Relaxed crystal structures

TlYW2O8 (C2/c), relaxed in r2SCAN:
{"group": "C2/c", "cell": {"a": 10.699, "b": 10.468, "c": 7.535, "beta": 130.66}, "sites": [["Tl", "4e", 0, 0.2054, 0.25], ["Y", "4e", 0, 0.7726, 0.25], ["W", "8f", 0.1963, 0.499, 0.7326], ["O", "8f", 0.0238, 0.3926, 0.9701], ["O", "8f", 0.1285, 0.0812, 0.6916], ["O", "8f", 0.1897, 0.4276, 0.4411], ["O", "8f", 0.2257, 0.157, 0.1269]]}

LuCuW2O8 (P2/c), relaxed in r2SCAN:
{"group": "P2/c", "cell": {"a": 4.977, "b": 5.865, "c": 10.818, "beta": 114.96}, "sites": [["Lu", "2e", 0, 0.1802, 0.25], ["Cu", "2f", 0.5, 0.7904, 0.25], ["W", "4g", 0.2356, 0.3228, 0.9859], ["O", "4g", 0.1568, 0.4083, 0.6127], ["O", "4g", 0.218, 0.1348, 0.1132], ["O", "4g", 0.2712, 0.13, 0.8644], ["O", "4g", 0.3415, 0.3891, 0.4033]]}

NaInW2O8 (P2/c), relaxed in r2SCAN:
{"group": "P2/c", "cell": {"a": 10.077, "b": 5.835, "c": 5.037, "beta": 90.96}, "sites": [["Na", "2e", 0, 0.1828, 0.25], ["In", "2f", 0.5, 0.1859, 0.25], ["W", "4g", 0.2545, 0.3212, 0.7529], ["O", "4g", 0.1404, 0.1299, 0.621], ["O", "4g", 0.1652, 0.4063, 0.0589], ["O", "4g", 0.3663, 0.3949, 0.4506], ["O", "4g", 0.3823, 0.1237, 0.8959]]}

LiYW2O8 (P2/c), relaxed in r2SCAN:
{"group": "P2/c", "cell": {"a": 4.973, "b": 5.891, "c": 10.894, "beta": 113.86}, "sites": [["Li", "2e", 0, 0.2464, 0.25], ["Y", "2f", 0.5, 0.8111, 0.25], ["W", "4g", 0.266, 0.3204, 0.0181], ["O", "4g", 0.1488, 0.3922, 0.5954], ["O", "4g", 0.2256, 0.1308, 0.1363], ["O", "4g", 0.2863, 0.1334, 0.8931], ["O", "4g", 0.3517, 0.4133, 0.387]]}

YCuW2O8 (P2/c), relaxed in r2SCAN:
{"group": "P2/c", "cell": {"a": 4.983, "b": 5.894, "c": 10.889, "beta": 113.71}, "sites": [["Y", "2e", 0, 0.1871, 0.25], ["Cu", "2f", 0.5, 0.776, 0.25], ["W", "4g", 0.235, 0.323, 0.9833], ["O", "4g", 0.1501, 0.4163, 0.6138], ["O", "4g", 0.2122, 0.1316, 0.1064], ["O", "4g", 0.2734, 0.1357, 0.8612], ["O", "4g", 0.3499, 0.3869, 0.4067]]}

KBiW2O8 (C2/c), relaxed in r2SCAN:
{"group": "C2/c", "cell": {"a": 10.842, "b": 10.628, "c": 7.627, "beta": 131.12}, "sites": [["K", "4e", 0, 0.2053, 0.25], ["Bi", "4e", 0, 0.7771, 0.25], ["W", "8f", 0.1945, 0.5007, 0.7343], ["O", "8f", 0.0214, 0.3941, 0.9742], ["O", "8f", 0.13, 0.0815, 0.6862], ["O", "8f", 0.1904, 0.4306, 0.4432], ["O", "8f", 0.2246, 0.1546, 0.134]]}

KLuW2O8 (C2/c), relaxed in r2SCAN:
{"group": "C2/c", "cell": {"a": 10.63, "b": 10.241, "c": 7.489, "beta": 130.84}, "sites": [["K", "4e", 0, 0.201, 0.25], ["Lu", "4e", 0, 0.773, 0.25], ["W", "8f", 0.1978, 0.4994, 0.2352], ["O", "8f", 0.0219, 0.3903, 0.9669], ["O", "8f", 0.1259, 0.0849, 0.6893], ["O", "8f", 0.1919, 0.4238, 0.4447], ["O", "8f", 0.2201, 0.1574, 0.1209]]}

LiLuW2O8 (P2/c), relaxed in r2SCAN:
{"group": "P2/c", "cell": {"a": 4.96, "b": 5.862, "c": 10.825, "beta": 115.05}, "sites": [["Li", "2e", 0, 0.2268, 0.25], ["Lu", "2f", 0.5, 0.8177, 0.25], ["W", "4g", 0.2654, 0.32, 0.0153], ["O", "4g", 0.1575, 0.3934, 0.5983], ["O", "4g", 0.2283, 0.1258, 0.1335], ["O", "4g", 0.2809, 0.1359, 0.8865], ["O", "4g", 0.3446, 0.4057, 0.3885]]}
